Relaxed structures: R-3m NaN3(01-12) on I4/mmm Bi2O2Se(101)

5 cells of NaN3(01-12) on 4 of Bi2O2Se(101), with [20-2-1] along [1-1-1]; the film is strained by +4.9% and −2.4% in the plane and −1.4% along its normal. The learned potential PET-MAD placed the film on the substrate, for up to three pairs of terminations. DFT then relaxed up to 6 Å on each side of the interface, with the rest of the substrate held and the rest of the film rigid, and the same atoms of each slab alone.

The interface (48 Bi, 105 N, 35 Na, 48 O and 24 Se atoms), relaxed in r2SCAN+rVV10:
260
Lattice="1.9422 6.4131 0 -13.5957 6.4131 0 0 0 53.76" pbc="T T F"
Bi -0.015 1.358 6.699
Bi -9.727 7.771 6.699
Bi -5.842 7.771 6.699
Bi -1.958 7.771 6.699
O -1.944 2.593 6.875
O -11.655 9.007 6.875
O -7.77 9.007 6.875
O -3.886 9.007 6.875
Se -11.648 5.836 7.799
Se -7.763 5.836 7.799
Se -3.879 5.837 7.799
Se 0.006 5.836 7.799
O -3.885 2.232 8.678
O -0.001 2.232 8.678
O -9.712 8.645 8.678
O -5.827 8.645 8.678
Bi -5.829 3.426 8.888
Bi -1.945 3.426 8.888
Bi -11.656 9.839 8.888
Bi -7.772 9.839 8.888
Bi -0.001 0.46 10.274
Bi -9.712 6.873 10.274
Bi -5.828 6.873 10.274
Bi -1.943 6.873 10.274
O -1.942 1.754 10.559
O -11.653 8.167 10.559
O -7.769 8.167 10.559
O -3.884 8.167 10.559
Se -7.769 4.706 11.479
Se -3.884 4.706 11.479
Se 0 4.706 11.479
Se -9.711 11.119 11.479
O 0 1.205 12.405
O -9.711 7.618 12.405
O -5.827 7.618 12.405
O -1.942 7.618 12.405
Bi -1.942 2.407 12.787
Bi -11.653 8.82 12.787
Bi -7.769 8.82 12.787
Bi -3.884 8.82 12.787
Bi -9.711 5.828 13.874
Bi -5.827 5.828 13.874
Bi -1.942 5.828 13.874
Bi -11.653 12.241 13.874
O -11.653 7.03 14.256
O -7.769 7.03 14.256
O -3.884 7.03 14.256
O 0 7.03 14.256
Se -3.884 3.529 15.181
Se 0 3.529 15.181
Se -9.711 9.942 15.181
Se -5.827 9.942 15.181
O 0 0.029 16.107
O -9.711 6.442 16.107
O -5.827 6.442 16.107
O -1.942 6.442 16.107
Bi -1.942 1.231 16.489
Bi -11.653 7.644 16.489
Bi -7.769 7.644 16.489
Bi -3.884 7.644 16.489
Bi -9.711 4.652 17.576
Bi -5.827 4.652 17.576
Bi -1.942 4.652 17.576
Bi -11.653 11.065 17.576
O -11.653 5.854 17.958
O -7.769 5.854 17.958
O -3.884 5.854 17.958
O 0 5.853 17.958
Se -3.884 2.353 18.883
Se 0 2.353 18.883
Se -9.711 8.766 18.883
Se -5.827 8.766 18.883
O -9.711 5.265 19.809
O -5.827 5.265 19.809
O -1.942 5.265 19.809
O -11.653 11.678 19.809
Bi -11.653 6.467 20.191
Bi -7.769 6.467 20.191
Bi -3.884 6.467 20.191
Bi 0 6.467 20.191
Bi -5.827 3.475 21.278
Bi -1.942 3.475 21.278
Bi -11.653 9.888 21.278
Bi -7.769 9.888 21.278
O -7.769 4.677 21.66
O -3.884 4.677 21.66
O 0 4.677 21.66
O -9.711 11.09 21.66
Se 0.017 1.152 22.539
Se -1.941 7.585 22.549
Se -9.696 7.58 22.568
Se -5.829 7.553 22.559
O -5.837 4.133 23.5
O -1.94 4.136 23.514
O -7.76 10.533 23.534
O -11.643 10.559 23.488
Bi -7.753 5.4 23.787
Bi -3.931 5.415 23.776
Bi 0.024 5.412 23.772
Bi -9.757 11.839 23.772
Bi -1.949 2.477 25.116
Bi -7.805 8.899 25.173
O 0.033 3.645 25.343
Bi -3.883 8.831 25.257
Bi -11.659 8.856 25.279
O -3.902 3.646 25.374
O -5.811 10.04 25.424
O -9.727 10.093 25.411
Se -13.553 6.478 26.226
Se -5.791 6.421 26.318
Se -9.664 6.511 26.437
Se -1.935 6.52 26.355
O -1.908 3.29 27.113
O -7.788 9.7 27.2
O -5.794 3.19 27.287
Bi -0.077 4.522 27.344
Bi -3.894 4.562 27.343
O -11.674 9.685 27.295
Bi -7.842 4.43 27.421
Bi -9.748 11.035 27.364
Na -3.386 8.745 29.595
Na -9.798 7.434 29.728
N -5.789 9.007 29.845
N -12.268 7.363 29.86
N -0.981 3.798 29.972
N -13.171 6.633 29.964
N -6.585 8.166 30.02
Na -12.106 9.781 30.029
N -1.888 3.056 30.058
N -9.841 4.991 30.079
N 1.457 5.883 30.072
N -3.4 6.35 30.057
Na -0.965 6.306 30.122
N -2.8 2.325 30.157
N -4.275 5.592 30.212
N -7.381 7.322 30.211
N -8.76 10.627 30.213
N -5.142 4.799 30.318
N -9.651 9.859 30.294
Na -7.492 4.937 30.496
N -10.029 7.31 32.391
N -3.462 8.643 32.403
N -1.091 6.082 32.53
N -12.359 9.837 32.488
Na 1.372 5.877 32.734
N -10.856 6.553 32.729
N -4.273 7.872 32.745
Na -2.954 2.104 32.75
N 0.383 2.674 32.777
Na -5.202 4.629 32.825
N -7.698 4.79 32.802
N -1.915 5.305 32.826
Na -7.581 7.244 32.787
Na -9.918 9.734 32.787
N -6.611 10.422 32.976
N -0.473 1.923 33.066
N -2.741 4.525 33.125
N -11.688 5.791 33.064
N -5.091 7.094 33.083
N -7.467 9.639 33.157
N -3.254 1.9 35.155
N -5.585 4.465 35.155
N 1.019 5.748 35.155
N -7.916 7.031 35.155
N -10.246 9.596 35.155
Na -0.53 1.63 35.626
N -6.155 3.551 35.629
Na -2.86 4.195 35.626
N 0.448 4.834 35.629
N -8.486 6.117 35.629
Na -5.191 6.76 35.626
N -1.882 7.399 35.629
N -10.817 8.682 35.629
Na -7.522 9.325 35.626
Na -9.852 11.891 35.626
N -0.121 3.92 36.105
N -9.055 5.202 36.105
N -2.451 6.485 36.105
N -11.386 7.768 36.105
N -4.782 9.05 36.105
N -1.192 1.425 37.968
N -3.523 3.99 37.968
N -5.854 6.556 37.968
N -8.184 9.121 37.968
N -10.515 11.686 37.968
N -4.093 3.076 38.442
Na -0.798 3.72 38.439
Na -9.733 5.002 38.439
N -6.424 5.641 38.442
Na -3.129 6.285 38.439
N 0.18 6.924 38.442
Na -12.063 7.568 38.439
N -8.755 8.207 38.442
Na -5.46 8.85 38.439
N -11.085 10.772 38.442
N -6.993 4.727 38.918
N -0.389 6.01 38.918
N -9.324 7.293 38.918
N -2.72 8.575 38.918
N -11.654 9.858 38.918
N -1.461 3.515 40.781
N -3.792 6.08 40.781
N -12.726 7.363 40.781
N -6.122 8.646 40.781
N -8.453 11.211 40.781
N -2.031 2.601 41.255
Na -7.671 4.527 41.252
N -4.362 5.166 41.255
Na -1.067 5.81 41.252
N -13.296 6.449 41.255
Na -10.001 7.092 41.252
N -6.693 7.731 41.255
Na -3.398 8.375 41.252
Na -12.332 9.658 41.252
N -9.023 10.297 41.255
N -2.6 1.687 41.73
N -4.931 4.252 41.73
N 1.673 5.535 41.73
N -7.262 6.817 41.73
N -9.592 9.383 41.73
N -7.77 4.152 43.745
N -1.166 5.434 43.745
N -10.1 6.717 43.745
N -3.497 8 43.745
N -12.431 9.282 43.745
Na -2.949 1.442 44.128
N 0.346 2.089 44.059
Na -5.28 4.008 44.128
N -1.985 4.654 44.059
Na 1.324 5.29 44.128
N -10.919 5.937 44.059
Na -7.611 6.573 44.128
N -4.315 7.219 44.059
Na -9.941 9.138 44.128
N -6.646 9.785 44.059
N -0.47 1.31 44.367
N -2.801 3.875 44.367
N -5.131 6.44 44.367
N -7.462 9.006 44.367
N -9.793 11.571 44.367
N -5.431 3.84 46.671
N 1.173 5.123 46.671
N -7.762 6.405 46.671
N -1.158 7.688 46.671
N -10.092 8.971 46.671
Na -0.649 1.148 46.824
Na -2.98 3.713 46.824
Na -5.311 6.279 46.824
Na -7.641 8.844 46.824
Na -9.972 11.409 46.824
N -6.296 3.062 46.858
N 0.307 4.344 46.858
N -8.627 5.627 46.858
N -2.023 6.909 46.858
N -10.957 8.192 46.858
N -0.549 3.573 47.036
N -9.483 4.856 47.036
N -2.88 6.139 47.036
N -11.814 7.421 47.036
N -5.211 8.704 47.036

The strained slab of R-3m NaN3(01-12) alone (105 N and 35 Na atoms), relaxed in r2SCAN+rVV10:
140
Lattice="1.9422 6.4131 0 -13.5957 6.4131 0 0 0 30.24" pbc="T T F"
N -1.031 3.787 6.548
N -9.965 5.069 6.549
N -3.362 6.352 6.547
N -12.296 7.635 6.548
N -5.692 8.918 6.548
N -1.893 3.018 6.718
N -4.224 5.583 6.718
N -13.158 6.866 6.718
N -6.554 8.149 6.719
N -8.885 10.714 6.719
Na -7.539 4.93 6.758
Na -0.935 6.212 6.757
Na -9.87 7.495 6.758
Na -3.266 8.777 6.757
Na -12.2 10.06 6.758
N -2.763 2.241 6.895
N -5.094 4.807 6.895
N 1.51 6.089 6.895
N -7.424 7.372 6.895
N -9.755 9.937 6.895
N -7.715 4.777 9.194
N -1.112 6.06 9.193
N -10.046 7.343 9.194
N -3.442 8.625 9.193
N -12.377 9.908 9.194
Na -2.913 2.082 9.445
Na -5.244 4.647 9.445
Na 1.36 5.93 9.445
Na -7.575 7.212 9.445
Na -9.906 9.778 9.445
N 0.393 2.723 9.5
N -1.938 5.289 9.5
N -10.872 6.571 9.5
N -4.269 7.854 9.5
N -6.599 10.419 9.5
N -0.436 1.949 9.808
N -2.766 4.514 9.808
N -11.701 5.797 9.808
N -5.097 7.08 9.808
N -7.428 9.645 9.808
N -3.275 1.86 11.835
N -5.606 4.425 11.835
N 0.998 5.708 11.835
N -7.936 6.991 11.835
N -10.267 9.556 11.835
Na -0.55 1.59 12.306
N -6.176 3.511 12.31
Na -2.881 4.155 12.306
N 0.428 4.794 12.31
N -8.507 6.076 12.31
Na -5.212 6.72 12.306
N -1.903 7.359 12.31
N -10.837 8.642 12.31
Na -7.542 9.285 12.306
Na -9.873 11.851 12.306
N -0.141 3.88 12.785
N -9.076 5.162 12.785
N -2.472 6.445 12.785
N -11.406 7.728 12.785
N -4.803 9.01 12.785
N -1.213 1.385 14.648
N -3.544 3.95 14.648
N -5.874 6.515 14.648
N -8.205 9.081 14.648
N -10.536 11.646 14.648
N -4.114 3.036 15.123
Na -0.819 3.68 15.12
Na -9.753 4.962 15.12
N -6.444 5.601 15.123
Na -3.15 6.245 15.12
N 0.159 6.884 15.123
Na -12.084 7.527 15.12
N -8.775 8.166 15.123
Na -5.48 8.81 15.12
N -11.106 10.732 15.123
N -7.014 4.687 15.598
N -0.41 5.97 15.598
N -9.344 7.252 15.598
N -2.741 8.535 15.598
N -11.675 9.818 15.598
N -1.482 3.475 17.461
N -3.812 6.04 17.461
N -12.747 7.323 17.461
N -6.143 8.606 17.461
N -8.474 11.171 17.461
N -2.052 2.561 17.936
Na -7.691 4.487 17.932
N -4.382 5.126 17.936
Na -1.088 5.77 17.932
N -13.317 6.409 17.936
Na -10.022 7.052 17.932
N -6.713 7.691 17.936
Na -3.418 8.335 17.932
Na -12.353 9.618 17.932
N -9.044 10.257 17.936
N -2.621 1.647 18.411
N -4.952 4.212 18.411
N 1.652 5.495 18.411
N -7.282 6.777 18.411
N -9.613 9.342 18.411
N -7.79 4.111 20.425
N -1.187 5.394 20.425
N -10.121 6.677 20.425
N -3.517 7.959 20.425
N -12.452 9.242 20.425
N 0.325 2.049 20.74
N -2.005 4.614 20.74
N -10.94 5.897 20.74
N -4.336 7.179 20.74
N -6.667 9.745 20.74
Na -2.97 1.402 20.808
Na -5.301 3.968 20.808
Na 1.303 5.25 20.808
Na -7.631 6.533 20.808
Na -9.962 9.098 20.808
N -0.491 1.27 21.047
N -2.821 3.835 21.047
N -5.152 6.4 21.047
N -7.483 8.966 21.047
N -9.813 11.531 21.047
N -5.452 3.8 23.351
N 1.152 5.083 23.351
N -7.782 6.365 23.351
N -1.179 7.648 23.351
N -10.113 8.931 23.351
Na -0.67 1.108 23.505
N -6.317 3.021 23.539
Na -3.001 3.673 23.505
N 0.287 4.304 23.539
N -8.647 5.587 23.539
Na -5.331 6.239 23.505
N -2.044 6.869 23.539
N -10.978 8.152 23.539
Na -7.662 8.804 23.505
Na -9.993 11.369 23.505
N -0.57 3.533 23.717
N -9.504 4.816 23.717
N -2.9 6.099 23.717
N -11.835 7.381 23.717
N -5.231 8.664 23.717
